Relaxed structures from a DFT study of an N dangling bond (backed by two Si) near the interface of Si3N4 on the polar faces of GaN

They can include metastable forms and reference structures, such as a clean host or a free molecule. Learned potentials proposed many of the starting structures, and made any amorphous part.

A reaction's end (Ga75H23N146Si50), relaxed in HSE06:
294
Lattice="11.4786 0 0 -0.4415 11.4701 0 -0.2932 -0.2245 23.9293" pbc="T T T"
H 7.262 10.303 0.022
N 10.167 1.232 0.445
N 0.032 6.635 0.536
N 9.187 4.407 0.679
N 6.996 1.966 0.815
N 3.842 2.716 0.835
N 0.764 3.571 0.832
N 6.133 4.983 0.759
N 10.543 9.64 0.822
N 4.306 11.087 0.773
N 1.689 0.442 0.933
N 3.057 5.78 0.884
N 8.309 7.36 0.928
N 5.267 8.081 0.902
N 2.164 8.864 0.864
N 7.423 10.404 1.012
Ga 8.742 2.501 1.25
Ga 9.233 10.977 1.33
Ga 6.533 0.27 1.447
Ga 0.398 1.696 1.377
Ga 5.695 3.176 1.408
Ga 10.954 4.88 1.412
Ga 4.755 6.263 1.417
Ga 1.782 7.032 1.372
Ga 10.136 7.841 1.358
Ga 0.84 10.18 1.449
Ga 3.393 0.909 1.47
Ga 2.585 4.085 1.466
Ga 7.848 5.564 1.453
Ga 3.921 9.341 1.501
Ga 7.003 8.616 1.563
N 8.799 2.507 3.27
N 10.968 4.836 3.334
N 10.107 7.847 3.32
N 9.221 10.941 3.309
N 6.535 0.196 3.401
N 3.484 0.951 3.418
N 0.351 1.75 3.352
N 5.656 3.264 3.368
N 2.571 4.001 3.409
N 7.877 5.551 3.375
N 4.818 6.318 3.387
N 1.692 7.091 3.359
N 3.913 9.366 3.42
N 0.815 10.123 3.401
N 7.005 8.614 3.466
Ga 1.685 0.46 3.992
Ga 10.089 1.241 4.001
Ga 7.014 1.997 3.955
Ga 3.905 2.738 4.033
Ga 0.803 3.516 4.003
Ga 9.213 4.27 3.979
Ga 6.105 5.031 4.02
Ga 3.026 5.806 3.981
Ga -0.051 6.602 4.021
Ga 8.352 7.334 4.019
Ga 2.128 8.859 4.035
Ga 10.526 9.647 3.991
Ga 7.457 10.429 4.011
Ga 5.232 8.084 4.061
Ga 4.349 11.158 4.065
N 7.008 1.986 5.929
N 9.216 4.275 5.932
N 3.023 5.804 5.947
N 10.526 9.646 5.946
N 1.689 0.46 5.965
N 10.092 1.223 5.962
N 3.903 2.744 5.981
N 0.81 3.513 5.957
N 6.117 5.032 5.961
N -0.066 6.582 5.966
N 8.343 7.343 5.959
N 5.228 8.094 5.994
N 2.132 8.873 5.98
N 7.454 10.413 5.962
N 4.345 11.158 6.005
Ga 6.561 0.209 6.601
Ga 3.448 0.965 6.624
Ga 0.38 1.733 6.625
Ga 8.762 2.493 6.585
Ga 5.675 3.243 6.591
Ga 2.578 4.024 6.601
Ga 10.979 4.788 6.593
Ga 7.885 5.552 6.564
Ga 4.785 6.298 6.599
Ga 1.713 7.082 6.596
Ga 10.103 7.876 6.605
Ga 7.005 8.624 6.579
Ga 3.897 9.37 6.617
Ga 0.81 10.152 6.621
Ga 9.214 10.911 6.615
N 8.758 2.495 8.537
N 5.667 3.235 8.542
N 10.991 4.788 8.543
N 7.88 5.563 8.5
N 4.788 6.286 8.545
N 1.717 7.085 8.537
N 6.997 8.625 8.522
N 6.549 0.193 8.562
N 3.447 0.964 8.578
N 0.388 1.727 8.596
N 2.578 4.017 8.558
N 10.108 7.902 8.553
N 3.893 9.354 8.554
N 0.816 10.146 8.592
N 9.213 10.907 8.574
Ga 9.205 4.298 9.127
Ga -0.054 6.598 9.139
Ga 8.334 7.351 9.121
Ga 5.234 8.078 9.14
Ga 10.086 1.226 9.193
Ga 6.992 1.977 9.187
Ga 3.898 2.748 9.215
Ga 0.834 3.513 9.239
Ga 6.128 5.014 9.155
Ga 3.014 5.798 9.199
Ga 2.133 8.857 9.22
Ga 7.443 10.395 9.19
Ga 4.32 11.139 9.177
Ga 1.707 0.44 9.28
Ga 10.546 9.677 9.284
N 9.199 4.335 11.049
N 8.343 7.372 11.034
N 10.062 1.239 11.132
N 6.141 4.978 11.105
N 3.005 5.799 11.144
N -0.061 6.63 11.057
N 5.245 8.04 11.076
N 4.279 11.086 11.113
N 6.992 1.957 11.154
N 3.896 2.753 11.169
N 0.829 3.525 11.233
N 2.144 8.828 11.176
N 7.428 10.389 11.159
N 1.717 0.423 11.259
N 10.552 9.738 11.317
Ga 10.96 4.862 11.648
Ga 6.476 0.153 11.715
Ga 8.773 2.559 11.693
Ga 7.871 5.616 11.711
Ga 4.798 6.244 11.704
Ga 10.089 7.891 11.73
Ga 6.997 8.58 11.702
Ga 3.93 9.274 11.745
Ga 0.352 1.709 11.842
Ga 5.666 3.212 11.773
Ga 1.673 7.048 11.813
Ga 3.489 0.958 11.858
Ga 2.605 4.049 11.92
Ga 9.127 10.997 11.862
Ga 0.929 10.1 12.004
H 3.744 1.11 13.442
H 0.208 1.519 13.386
N 6.108 0.005 13.549
N 8.944 2.943 13.544
N 10.796 5.187 13.581
N 8.082 5.761 13.625
N 5.015 6.084 13.599
N 9.99 7.803 13.625
N 6.978 8.264 13.589
N 1.394 7.123 13.735
N 4.055 8.665 13.737
N 2.949 4.269 13.798
N 9.025 -0.007 13.933
N 5.577 3.121 13.87
H -0.018 4.524 14.003
N 1.569 9.806 13.953
H 6.546 3.376 14.088
Si 9.154 4.562 14.073
Si 8.394 7.4 14.142
H 4.263 9.597 14.122
Si 5.492 7.593 14.188
Si -0.224 6.823 14.256
Si 4.551 4.634 14.357
H 0.456 2.653 14.458
Si 2.38 8.328 14.475
H 9.324 10.97 14.482
Si 5.609 1.331 14.581
Si 6.961 11.175 14.619
Si 8.841 1.71 14.707
N 0.557 3.393 15.155
Si 0.902 10.591 15.246
N 7.262 1.368 15.283
Si 2.178 3.904 15.269
N 1.53 0.797 15.503
N 9.207 4.315 15.739
N 10.679 10.645 15.66
N 3.37 2.736 15.844
N 8.457 7.836 15.846
N 4.661 0.462 15.899
N 10.107 1.831 15.897
N 5.69 7.638 15.898
N 6.59 10.165 15.92
N -0.396 6.768 16.003
N 4.701 4.824 16.087
Si 10.617 3.453 16.167
N 2.804 8.031 16.164
Si -0.094 0.799 16.268
Si 3.026 1.174 16.276
H 9.042 5.1 16.352
N 1.949 5.247 16.401
Si 7.033 8.577 16.429
Si 9.797 7.563 16.879
Si 4.376 7.92 16.894
N 1.286 10.016 16.886
Si 5.272 10.859 16.909
Si 4.533 3.334 16.981
H 6.412 2.043 17.061
Si 0.49 5.742 17.148
Si 3.443 5.386 17.202
Si -0.367 10.19 17.282
N 4.245 9.571 17.509
N 11.068 4.206 17.608
Si 2.512 9.155 17.585
N 5.688 2.349 17.714
H 6.809 6.04 17.84
N 2.59 1.351 17.921
N 10.284 8.902 17.897
N -0.146 0.308 17.984
N 9.399 6.42 18.082
N 4.064 6.691 18.096
N 7.08 8.76 18.144
N 6.84 0.114 18.164
N 3.5 3.996 18.202
H 2.039 0.612 18.328
N 0.6 6.745 18.577
H 8.739 2.139 18.678
Si 7.93 5.983 18.793
Si 2.678 2.721 18.938
Si 7.361 10.355 18.865
Si 10.064 3.883 19.046
Si 5.902 1.272 19.146
N 9.654 2.202 19.112
N 8.359 4.42 19.338
N 2.132 8.831 19.316
Si 10.367 0.674 19.403
Si 10.567 6.507 19.367
N 8.971 10.667 19.472
Si 10.092 9.283 19.587
Si 6.503 8.116 19.71
Si 4.278 6.271 19.817
N 4.985 -0.071 19.948
Si 1.606 7.261 19.921
N 1.307 3.026 19.966
N 3.821 2.283 20.118
N 10.934 4.973 20.07
N 5.428 4.896 20.175
N 7.499 6.852 20.242
N 2.563 5.856 20.263
N 9.892 7.773 20.303
N 4.899 7.917 20.263
N 6.642 9.746 20.308
N 6.401 2.474 20.359
Si 7.112 4.04 20.435
N 2.144 0.315 20.496
N -0.022 9.898 20.456
Si 1.724 10.057 20.543
Si 1.129 4.655 20.607
Si 3.777 0.72 20.797
Si 4.899 3.356 20.754
Si 4.787 9.734 20.791
Si 1.132 1.594 21.044
H -0.387 10.69 20.997
N 10.992 0.925 21.127
N 0.691 7.364 21.532
Si 8.692 7.368 21.46
H 0.123 8.205 21.459
N 3.151 9.885 21.643
Si 7.265 10.083 21.907
N 8.376 0.27 22.148
N 7.366 4.298 22.172
N 0.776 4.826 22.318
N 8.2 8.733 22.317
N 4.52 3.623 22.412
N 9.548 6.023 22.353
N 5.536 10.141 22.393
H 7.572 0.814 22.477
N 4.07 0.928 22.474
Si 9.812 1.25 22.497
N 1.672 2.288 22.538
N 10.124 3.026 22.52
H 5.487 6.111 22.559
Si -0.166 6.233 22.637
H 0.554 10.095 22.676
Si 8.972 4.392 22.833
Si 5.787 4.715 22.936
Si 4.058 10.819 22.948
Si 3.429 2.397 23.043
Si 0.38 3.348 23.038
H 0.742 10.704 23.085
H 10.21 9.41 23.733
H 7.969 7.298 23.848
H 5.013 7.913 23.814
H 1.908 8.658 23.773

A reaction's end (Ga75H23N146Si50), relaxed in HSE06:
294
Lattice="11.4786 0 0 -0.4415 11.4701 0 -0.2932 -0.2245 23.9293" pbc="T T T"
H 7.262 10.302 0.021
N 10.166 1.231 0.444
N 0.032 6.634 0.535
N 9.187 4.407 0.679
N 6.996 1.965 0.814
N 3.842 2.715 0.835
N 0.764 3.57 0.831
N 6.133 4.982 0.758
N 10.543 9.639 0.821
N 4.305 11.087 0.772
N 1.689 0.442 0.933
N 3.057 5.779 0.884
N 8.309 7.359 0.927
N 5.267 8.08 0.901
N 2.164 8.863 0.863
N 7.423 10.403 1.011
Ga 8.742 2.5 1.249
Ga 9.233 10.976 1.329
Ga 6.533 0.269 1.446
Ga 0.398 1.696 1.377
Ga 5.694 3.175 1.407
Ga 10.953 4.879 1.411
Ga 4.755 6.262 1.416
Ga 1.781 7.031 1.371
Ga 10.136 7.84 1.357
Ga 0.84 10.179 1.448
Ga 3.393 0.909 1.469
Ga 2.584 4.084 1.465
Ga 7.848 5.563 1.452
Ga 3.92 9.34 1.5
Ga 7.002 8.616 1.562
N 8.799 2.506 3.269
N 10.968 4.835 3.334
N 10.107 7.847 3.319
N 9.221 10.941 3.308
N 6.535 0.195 3.401
N 3.484 0.95 3.417
N 0.351 1.749 3.351
N 5.655 3.263 3.368
N 2.571 4 3.408
N 7.877 5.55 3.374
N 4.818 6.317 3.386
N 1.692 7.09 3.358
N 3.912 9.365 3.419
N 0.815 10.122 3.4
N 7.005 8.613 3.465
Ga 1.685 0.459 3.991
Ga 10.089 1.24 4
Ga 7.013 1.996 3.954
Ga 3.905 2.738 4.032
Ga 0.803 3.515 4.002
Ga 9.212 4.269 3.979
Ga 6.105 5.03 4.019
Ga 3.026 5.806 3.98
Ga -0.052 6.601 4.02
Ga 8.352 7.333 4.018
Ga 2.127 8.858 4.034
Ga 10.526 9.646 3.99
Ga 7.456 10.428 4.011
Ga 5.232 8.083 4.06
Ga 4.349 11.157 4.064
N 7.008 1.986 5.928
N 9.216 4.274 5.931
N 3.023 5.804 5.946
N 10.526 9.646 5.946
N 1.689 0.459 5.965
N 10.092 1.223 5.961
N 3.903 2.743 5.981
N 0.809 3.512 5.956
N 6.116 5.031 5.96
N -0.066 6.581 5.965
N 8.343 7.342 5.959
N 5.228 8.094 5.993
N 2.132 8.872 5.979
N 7.454 10.413 5.962
N 4.345 11.158 6.005
Ga 6.561 0.208 6.6
Ga 3.447 0.965 6.623
Ga 0.38 1.732 6.624
Ga 8.762 2.492 6.585
Ga 5.675 3.242 6.59
Ga 2.578 4.023 6.6
Ga 10.979 4.788 6.592
Ga 7.885 5.551 6.563
Ga 4.784 6.297 6.598
Ga 1.713 7.082 6.596
Ga 10.102 7.875 6.604
Ga 7.005 8.623 6.578
Ga 3.897 9.369 6.616
Ga 0.809 10.151 6.621
Ga 9.214 10.911 6.614
N 8.758 2.494 8.537
N 5.667 3.234 8.541
N 10.991 4.788 8.542
N 7.88 5.562 8.499
N 4.788 6.285 8.544
N 1.717 7.084 8.536
N 6.997 8.624 8.521
N 6.548 0.192 8.561
N 3.447 0.963 8.577
N 0.388 1.726 8.596
N 2.578 4.016 8.557
N 10.108 7.901 8.552
N 3.893 9.353 8.553
N 0.816 10.145 8.591
N 9.214 10.906 8.573
Ga 9.205 4.297 9.126
Ga -0.055 6.597 9.138
Ga 8.334 7.351 9.12
Ga 5.234 8.078 9.14
Ga 10.086 1.226 9.192
Ga 6.992 1.976 9.186
Ga 3.898 2.748 9.214
Ga 0.834 3.512 9.238
Ga 6.128 5.013 9.155
Ga 3.014 5.797 9.198
Ga 2.133 8.856 9.219
Ga 7.443 10.394 9.189
Ga 4.319 11.138 9.176
Ga 1.707 0.439 9.28
Ga 10.546 9.676 9.283
N 9.198 4.334 11.049
N 8.343 7.371 11.034
N 10.062 1.238 11.132
N 6.141 4.977 11.104
N 3.005 5.798 11.143
N -0.061 6.629 11.057
N 5.245 8.039 11.075
N 4.279 11.085 11.112
N 6.992 1.957 11.153
N 3.896 2.752 11.168
N 0.829 3.524 11.233
N 2.144 8.827 11.175
N 7.428 10.389 11.158
N 1.717 0.422 11.259
N 10.553 9.737 11.316
Ga 10.96 4.861 11.648
Ga 6.476 0.152 11.714
Ga 8.773 2.559 11.693
Ga 7.871 5.615 11.71
Ga 4.798 6.243 11.703
Ga 10.089 7.891 11.729
Ga 6.997 8.58 11.701
Ga 3.93 9.274 11.744
Ga 0.352 1.708 11.842
Ga 5.666 3.211 11.771
Ga 1.673 7.047 11.812
Ga 3.49 0.957 11.857
Ga 2.605 4.048 11.919
Ga 9.127 10.996 11.861
Ga 0.928 10.099 12.003
H 3.744 1.109 13.441
H 0.211 1.516 13.386
N 6.107 0.005 13.548
N 8.944 2.943 13.543
N 10.795 5.187 13.58
N 8.082 5.76 13.624
N 5.015 6.083 13.598
N 9.989 7.802 13.624
N 6.978 8.263 13.588
N 1.394 7.123 13.734
N 4.055 8.664 13.736
N 2.948 4.269 13.796
N 9.025 -0.007 13.933
N 5.576 3.121 13.869
H -0.017 4.525 14.003
N 1.569 9.806 13.952
H 6.545 3.374 14.087
Si 9.154 4.562 14.072
Si 8.394 7.399 14.141
H 4.262 9.596 14.121
Si 5.491 7.593 14.187
Si -0.224 6.823 14.256
Si 4.551 4.633 14.356
H 0.456 2.651 14.457
Si 2.38 8.327 14.475
H 9.323 10.97 14.482
Si 5.608 1.33 14.581
Si 6.961 11.175 14.618
Si 8.84 1.71 14.707
N 0.557 3.392 15.153
Si 0.902 10.591 15.245
N 7.262 1.368 15.283
Si 2.178 3.904 15.268
N 1.53 0.796 15.501
N 9.206 4.314 15.738
N 10.678 10.644 15.659
N 3.369 2.736 15.843
N 8.457 7.835 15.845
N 4.661 0.462 15.898
N 10.106 1.831 15.896
N 5.689 7.637 15.897
N 6.589 10.165 15.919
N -0.396 6.768 16.003
N 4.701 4.824 16.086
Si 10.616 3.453 16.166
N 2.804 8.03 16.163
Si -0.094 0.799 16.267
Si 3.025 1.174 16.275
H 9.042 5.099 16.352
N 1.948 5.246 16.4
Si 7.033 8.576 16.428
Si 9.797 7.562 16.878
Si 4.376 7.919 16.893
N 1.286 10.016 16.885
Si 5.272 10.859 16.908
Si 4.533 3.334 16.98
H 6.412 2.043 17.059
Si 0.49 5.742 17.147
Si 3.443 5.386 17.201
Si -0.367 10.19 17.28
N 4.245 9.571 17.509
N 11.068 4.205 17.607
Si 2.512 9.154 17.584
N 5.687 2.348 17.713
H 6.809 6.039 17.839
N 2.589 1.351 17.919
N 10.284 8.902 17.896
N -0.146 0.308 17.983
N 9.399 6.42 18.081
N 4.064 6.69 18.095
N 7.079 8.759 18.143
N 6.839 0.113 18.163
N 3.5 3.996 18.201
H 2.038 0.612 18.327
N 0.6 6.744 18.576
H 8.738 2.138 18.679
Si 7.93 5.982 18.792
Si 2.678 2.721 18.937
Si 7.36 10.354 18.864
Si 10.064 3.883 19.044
Si 5.901 1.272 19.145
N 9.654 2.201 19.111
N 8.358 4.419 19.337
N 2.132 8.83 19.315
Si 10.367 0.674 19.402
Si 10.567 6.506 19.366
N 8.971 10.666 19.471
Si 10.092 9.283 19.586
Si 6.503 8.116 19.709
Si 4.278 6.271 19.816
N 4.985 -0.071 19.947
Si 1.606 7.26 19.921
N 1.307 3.026 19.966
N 3.822 2.282 20.116
N 10.934 4.972 20.069
N 5.427 4.896 20.174
N 7.499 6.851 20.241
N 2.563 5.856 20.262
N 9.892 7.772 20.302
N 4.899 7.916 20.262
N 6.642 9.745 20.307
N 6.401 2.474 20.358
Si 7.112 4.04 20.434
N 2.144 0.315 20.494
N -0.022 9.898 20.455
Si 1.723 10.057 20.541
Si 1.129 4.654 20.606
Si 3.777 0.719 20.796
Si 4.899 3.355 20.753
Si 4.787 9.733 20.79
Si 1.132 1.593 21.044
H -0.388 10.688 20.998
N 10.992 0.924 21.126
N 0.691 7.363 21.532
Si 8.692 7.368 21.459
H 0.122 8.204 21.459
N 3.151 9.884 21.642
Si 7.265 10.083 21.906
N 8.375 0.269 22.148
N 7.365 4.297 22.171
N 0.776 4.825 22.317
N 8.2 8.733 22.316
N 4.52 3.622 22.411
N 9.548 6.022 22.352
N 5.535 10.14 22.392
H 7.572 0.814 22.476
N 4.07 0.927 22.473
Si 9.812 1.249 22.496
N 1.672 2.287 22.537
N 10.124 3.025 22.519
H 5.486 6.11 22.558
Si -0.166 6.232 22.637
H 0.554 10.095 22.676
Si 8.972 4.392 22.832
Si 5.787 4.714 22.935
Si 4.058 10.818 22.947
Si 3.428 2.397 23.042
Si 0.38 3.347 23.037
H 0.741 10.704 23.086
H 10.209 9.408 23.732
H 7.968 7.297 23.847
H 5.013 7.912 23.813
H 1.908 8.657 23.772
